Relaxed surfaces of Ba2HfO4 (Pbam)

Miller indices refer to the conventional cell with roughly a = 6.5 Å, b = 10.4 Å, c = 3.5 Å. A slab's termination, or an adsorbate's site, needn't be the most stable one. Unless it was free, the lattice is the bulk crystal's, which may come from another functional.

A (010) slab (4 Ba, 2 Hf and 8 O atoms), relaxed in r2SCAN+rVV10:
14
Lattice="3.4104 0 0 0 6.4184 0 0 0 24.8754" pbc="T T F"
Ba 0 0.551 8.037
O 1.705 2.192 7.972
O 0 4.53 9.299
Hf 1.705 3.258 9.715
O 0 1.943 10.262
O 1.705 3.995 11.638
Ba 0 5.995 11.706
O 1.705 0.786 13.238
Ba 0 2.785 13.169
O 0 5.152 14.613
Hf 1.705 0.049 15.161
O 0 1.321 15.576
Ba 0 3.76 16.838
O 1.705 5.402 16.903

A (111) slab (16 Ba, 8 Hf and 32 O atoms), relaxed in r2SCAN+rVV10:
56
Lattice="7.2682 0 0 1.6003 11.0463 0 0 0 26.5318" pbc="T T F"
Ba 2.396 8.245 8.029
O 1.555 2.927 8.067
O 7.189 8.037 8.348
Ba 6.264 2.514 8.463
O 4.556 0.474 8.817
Ba 5.45 6.26 9.209
O 4.315 3.869 9.326
O 2.696 6.181 9.332
Hf 6.748 9.726 9.346
Ba 1.972 0.601 9.383
Hf 2.301 4.164 9.359
O 1.503 10.082 9.353
O 4.712 8.978 9.698
O 7.567 4.675 10.118
O 7.038 1.893 10.8
O 2.349 3.183 11.144
Ba 8.246 7.143 11.181
Ba 4.522 1.751 11.376
O 6.811 9.564 11.356
O 5.611 7.008 11.67
Hf 4.838 8.933 11.836
O 4.22 10.904 11.829
Hf 7.662 3.538 11.884
Ba 3.802 5.324 12.288
Ba 1.639 10.774 12.279
O 2.988 8.21 12.545
O 5.792 3.731 12.849
O 1.17 5.208 12.834
O 5.366 0.912 13.698
O 0.743 2.389 13.683
O 5.148 8.956 13.986
Ba 2.733 0.796 14.244
Ba 6.496 6.392 14.253
Hf 6.142 2.581 14.648
O 3.915 6.262 14.702
Hf 3.297 8.233 14.696
O 2.525 10.158 14.862
Ba 2.014 4.368 15.156
O 1.325 7.602 15.176
O 4.186 2.936 15.388
Ba 7.157 10.022 15.351
O 6.765 4.226 15.732
O 6.236 1.445 16.414
O 3.423 8.188 16.834
Ba 4.563 5.519 17.149
Hf 4.234 1.956 17.173
O 2.22 2.25 17.205
O 6.632 7.084 17.179
Hf 1.387 7.44 17.186
O 5.44 10.985 17.2
Ba 2.685 10.906 17.323
O 1.979 5.646 17.715
Ba 7.539 3.606 18.069
O 8.215 9.129 18.184
O 4.98 3.193 18.465
Ba 5.739 8.921 18.503

A (201) slab (20 Ba, 10 Hf and 40 O atoms), relaxed in r2SCAN+rVV10:
70
Lattice="9.3659 0 0 0 10.6278 0 0 0 26.9114" pbc="T T F"
Ba 2.731 1.98 7.94
Ba 7.414 3.334 7.94
O 5.217 1.911 8.125
O 0.534 3.403 8.125
O 7.642 0.53 8.974
O 2.959 4.784 8.974
Hf 5.666 0.188 9.134
Hf 0.983 5.126 9.134
O 8.204 5.64 9.085
O 1.368 7.099 9.064
Ba 3.924 7.497 9.118
Ba 8.607 8.445 9.118
O 6.051 8.843 9.064
O 3.521 10.301 9.085
Ba 0.032 1.741 10.302
Ba 4.715 3.573 10.302
O 2.623 1.918 10.511
O 7.306 3.396 10.511
Hf 3.08 0.004 11.13
O 5.256 0.525 11.061
O 0.573 4.789 11.061
Hf 7.763 5.31 11.13
O 5.736 5.83 11.378
O 1.053 10.112 11.378
O 8.386 7.239 11.525
O 3.703 8.702 11.525
Ba 1.631 7.278 11.876
Ba 6.314 8.664 11.876
Ba 6.888 1.901 12.651
Ba 2.205 3.413 12.651
O 0.117 1.891 12.9
O 4.8 3.423 12.9
O 2.777 0.505 13.223
O 7.46 4.809 13.223
Hf 0.673 0 13.456
Hf 5.356 5.314 13.456
O 3.252 5.819 13.689
O 7.935 10.123 13.689
O 5.912 7.205 14.011
O 1.229 8.737 14.011
Ba 8.507 7.215 14.26
Ba 3.824 8.727 14.26
Ba 4.398 1.964 15.036
Ba 9.081 3.35 15.036
O 7.009 1.925 15.387
O 2.326 3.389 15.387
O 0.293 0.516 15.533
O 4.976 4.798 15.533
Hf 2.948 5.318 15.782
Hf 7.631 10.624 15.782
O 0.773 5.838 15.85
O 5.456 10.103 15.85
O 3.406 7.232 16.4
O 8.089 8.71 16.4
Ba 5.997 7.055 16.609
Ba 1.314 8.887 16.609
O 7.191 0.326 17.826
O 4.661 1.785 17.848
Ba 2.105 2.183 17.793
Ba 6.788 3.131 17.793
O 9.344 3.529 17.848
O 2.508 4.988 17.826
Hf 0.362 5.502 17.777
Hf 5.045 10.44 17.777
O 7.753 5.844 17.938
O 3.07 10.098 17.938
O 0.812 7.225 18.787
O 5.495 8.717 18.787
Ba 3.298 7.294 18.972
Ba 7.981 8.648 18.972

A (131) slab (20 Ba, 10 Hf and 40 O atoms), relaxed in r2SCAN+rVV10:
70
Lattice="7.2682 0 0 -2.4674 13.9493 0 0 0 28.0037" pbc="T T F"
Ba 0.15 12.52 7.597
O 2.346 12.76 7.993
O 1.827 0.971 8.081
Ba 6.44 0.648 8.349
O 1.633 7.965 8.459
Hf 0.383 8.823 9.598
O 0.129 10.788 9.704
O 4.427 1.457 9.819
Hf 2.405 1.69 9.796
Ba 2.454 6.144 9.945
O -1.393 8.015 9.916
O 4.604 13.027 10.252
O 2.76 3.6 10.414
Ba 5.462 3.755 10.452
Ba 2.03 12.746 10.541
O 0.389 1.883 10.64
Ba 4.816 10.559 10.595
O 0.073 5.587 10.853
O 2.409 0.144 11.146
O 1.019 8.208 11.363
Hf -0.936 7.076 11.795
Hf 0.444 0.152 11.863
O 4.507 6.1 12.056
O 2.952 11.01 12.383
Ba 1.055 3.874 12.499
O -1.558 8.892 12.587
Ba 0.382 10.678 12.832
Ba 3.845 1.686 12.861
O 3.365 13.932 12.863
O 5.694 3.541 13.031
Ba 3.139 8.444 13.015
O -1.704 12.32 13.082
O 1.226 1.343 13.392
O -0.582 6.239 13.71
Hf 4.868 5.171 14.002
Hf 3.634 12.146 14.002
O 3.05 4.104 14.294
O 1.242 8.999 14.611
O 1.704 11.971 14.922
Ba 6.597 1.899 14.989
O 4.042 6.801 14.972
Ba -1.378 8.656 15.142
O 3.904 10.36 15.141
Ba -0.382 13.613 15.172
O 4.025 1.45 15.417
Ba 1.413 6.468 15.505
O 4.317 13.282 15.621
O 5.229 4.242 15.948
Hf 2.023 10.19 16.141
Hf 3.403 3.266 16.209
O 1.449 2.134 16.641
O 0.058 10.198 16.858
O 2.394 4.755 17.151
O 2.078 8.459 17.364
Ba 2.452 13.733 17.408
Ba -2.03 11.546 17.462
Ba 4.274 6.587 17.551
O -0.293 6.743 17.59
O 2.664 11.265 17.751
O 3.861 2.328 18.088
Ba 0.013 4.199 18.059
Hf 0.062 8.652 18.208
O 5.309 8.886 18.185
O -0.129 13.503 18.3
Hf 2.084 1.519 18.406
O 0.835 2.378 19.545
Ba 3.295 9.694 19.655
O 0.64 9.371 19.923
O 4.922 11.532 20.011
Ba -0.15 11.772 20.407

A (221) slab (20 Ba, 10 Hf and 40 O atoms), relaxed in r2SCAN+rVV10:
70
Lattice="9.3659 0 0 -4.3985 11.6103 0 0 0 26.9704" pbc="T T F"
O 0.898 2.272 8.09
Ba 6.936 5.898 8.678
O -0.623 7.395 8.736
Ba 0.191 0.038 8.931
Ba 1.895 7.509 8.996
O 6.077 8.43 9.306
O -1.707 11.04 9.282
Ba 4.66 1.13 9.619
Hf -1.273 9.147 9.626
Hf 0.979 3.284 9.688
O -1.074 3.988 9.927
O 0.723 9.467 9.877
O 7.216 1.106 9.961
O 1.58 5.248 9.98
O 2.813 2.73 10.417
Ba 4.091 4.876 10.826
O 0.33 1.957 11.121
O 6.267 6.283 11.093
O 3.496 7.682 11.327
Hf 5.547 8.258 11.332
Ba 2.553 10.52 11.291
Hf 7.692 2.549 11.354
O 5.134 10.254 11.424
Ba -0.419 6.169 11.479
O -1.696 8.756 11.529
Ba 2.235 0.328 11.874
O 5.703 2.981 11.881
O 4.787 0.18 12.077
O -0.939 3.979 12.744
O 7.409 1.177 13.021
Ba 1.658 3.763 13.041
O 3.652 5.391 13.25
O 5.218 7.91 13.444
Ba 0.016 9.511 13.397
Hf 5.356 1.571 13.485
O 1.095 6.842 13.526
Hf 3.157 7.376 13.485
Ba 6.298 5.241 13.573
O 2.661 9.361 13.721
O 3.303 1.965 13.949
Ba 4.655 10.989 13.929
O -2.113 10.773 14.226
O 5.925 2.962 14.893
O 5.009 0.161 15.089
Ba -0.889 2.814 15.096
O -1.356 5.996 15.441
O 1.179 4.498 15.547
Ba -2.633 8.583 15.491
Hf 3.02 0.593 15.617
Hf 0.766 6.495 15.638
O 2.817 7.07 15.643
Ba 3.76 4.233 15.679
O 1.016 1.185 15.85
O 0.046 8.469 15.878
Ba 2.223 9.876 16.144
O 7.899 0.412 16.553
O 3.495 2.036 17.009
O 4.733 9.504 16.99
O -1.978 10.764 17.043
O 5.591 5.285 17.093
Hf -1.78 5.605 17.345
Hf -4.031 11.468 17.283
Ba 6.052 2.012 17.351
O -1.345 3.712 17.689
O 0.237 6.322 17.665
Ba 1.155 3.104 18.039
Ba 4.418 7.243 17.974
O -2.43 7.358 18.234
Ba -0.622 8.854 18.293
O 0.448 0.87 18.88

A (041) slab (20 Ba, 10 Hf and 40 O atoms), relaxed in r2SCAN+rVV10:
70
Lattice="6.4184 0 0 0 17.293 0 0 0 27.5105" pbc="T T F"
Ba 3.453 1.306 7.996
O 2.534 3.596 7.962
Ba 6.306 3.262 8.24
O 5.83 0.874 8.483
O 1.617 13.999 9.043
O 0.841 5.25 9.529
Hf 2.683 4.386 9.773
Ba 6.003 7.362 9.919
Ba 3.397 15.5 9.917
O 2.587 0.557 10.113
Hf 0.274 13.088 10.099
O 4.262 2.969 10.176
O 0.813 9.468 10.345
O 5.312 11.613 10.41
O 3.752 5.947 10.501
Ba 0.199 17.132 10.638
O 5.684 14.538 10.913
O 1.771 3.254 11.187
Ba 2.765 8.415 11.213
O 1.253 12.255 11.565
Hf 3.223 1.784 11.69
Ba 5.967 4.453 11.884
Hf 6.386 10.534 11.853
O 0.83 6.86 12.164
Ba 3.641 13.018 12.172
O 2.415 15.362 12.222
O 4.53 0.22 12.344
O 5.106 8.919 12.402
O 1.98 0.857 13.103
O 4.061 3.051 13.051
Ba 2.795 5.415 13.136
O 1.291 9.516 13.255
O 5.516 11.667 13.355
Ba 0.381 14.193 13.427
Hf 0 7.877 13.755
Hf 3.209 16.523 13.755
Ba 6.037 1.561 14.083
O 0.903 4.087 14.155
O 5.127 6.237 14.255
Ba 3.624 10.339 14.375
O 4.439 14.897 14.407
O 2.357 12.703 14.46
O 1.312 6.834 15.108
O 1.888 15.533 15.167
O 4.004 0.392 15.288
Ba 2.778 2.736 15.339
O 5.588 8.893 15.347
Ba 0.451 11.301 15.627
Hf 0.032 5.219 15.657
Hf 3.196 13.969 15.821
O 5.166 3.499 15.946
Ba 3.653 7.339 16.298
O 4.648 12.499 16.323
O 0.734 1.215 16.597
Ba 6.22 15.914 16.873
O 2.667 9.806 17.009
O 1.106 4.14 17.101
O 5.605 6.285 17.165
O 2.156 12.785 17.334
Hf 6.144 2.665 17.412
O 3.832 15.196 17.398
Ba 3.021 0.253 17.594
Ba 0.416 8.392 17.591
Hf 3.736 11.368 17.738
O 5.578 10.503 17.982
O 4.801 1.755 18.467
O 0.589 14.879 19.027
Ba 0.113 12.492 19.27
O 3.884 12.158 19.548
Ba 2.965 14.448 19.514

A (021) slab (16 Ba, 8 Hf and 32 O atoms), relaxed in r2SCAN+rVV10:
56
Lattice="6.4184 0 0 0 12.6284 0 0 0 26.7257" pbc="T T F"
O 2.502 3.955 8.053
O 0.707 10.269 8.053
Ba 3.576 1.785 8.35
Ba 6.052 8.1 8.35
O 1.589 0.439 8.568
O 1.621 6.753 8.568
Ba 0.449 2.892 9.328
Hf 2.879 5.431 9.295
Ba 2.76 9.206 9.328
Hf 0.33 11.745 9.295
O 5.456 0.645 9.723
O 4.172 6.959 9.723
O 4.479 3.998 10.31
O 5.149 10.312 10.31
O 2.303 2.071 10.882
O 1.878 4.903 10.94
O 0.907 8.385 10.882
O 1.331 11.218 10.94
Ba 6.002 6.13 11.379
Ba 3.626 12.444 11.379
Hf 3.281 3.525 11.949
Hf 6.346 9.839 11.949
Ba 0.408 1.061 12.386
Ba 2.802 7.375 12.386
O 4.48 2.205 13.037
O 4.049 5.152 12.964
O 5.148 8.519 13.037
O 5.579 11.466 12.964
O 1.938 3.055 13.689
O 1.271 9.369 13.689
O 2.369 0.108 13.762
O 0.84 6.422 13.762
Ba 6.011 4.199 14.34
Ba 3.617 10.513 14.34
Hf 3.137 1.735 14.776
Hf 0.072 8.049 14.776
Ba 2.792 5.444 15.346
Ba 0.417 11.759 15.346
O 4.54 0.357 15.786
O 4.116 3.189 15.843
O 5.088 6.671 15.786
O 5.512 9.503 15.843
O 1.939 1.262 16.416
O 1.27 7.576 16.416
O 0.963 4.615 17.003
O 2.246 10.929 17.003
Ba 5.969 2.368 17.398
Hf 6.088 6.143 17.431
Ba 3.658 8.682 17.398
Hf 3.54 12.458 17.431
O 4.83 4.821 18.158
O 4.798 11.135 18.158
Ba 2.842 3.475 18.376
Ba 0.367 9.789 18.376
O 3.916 1.305 18.673
O 5.712 7.619 18.673
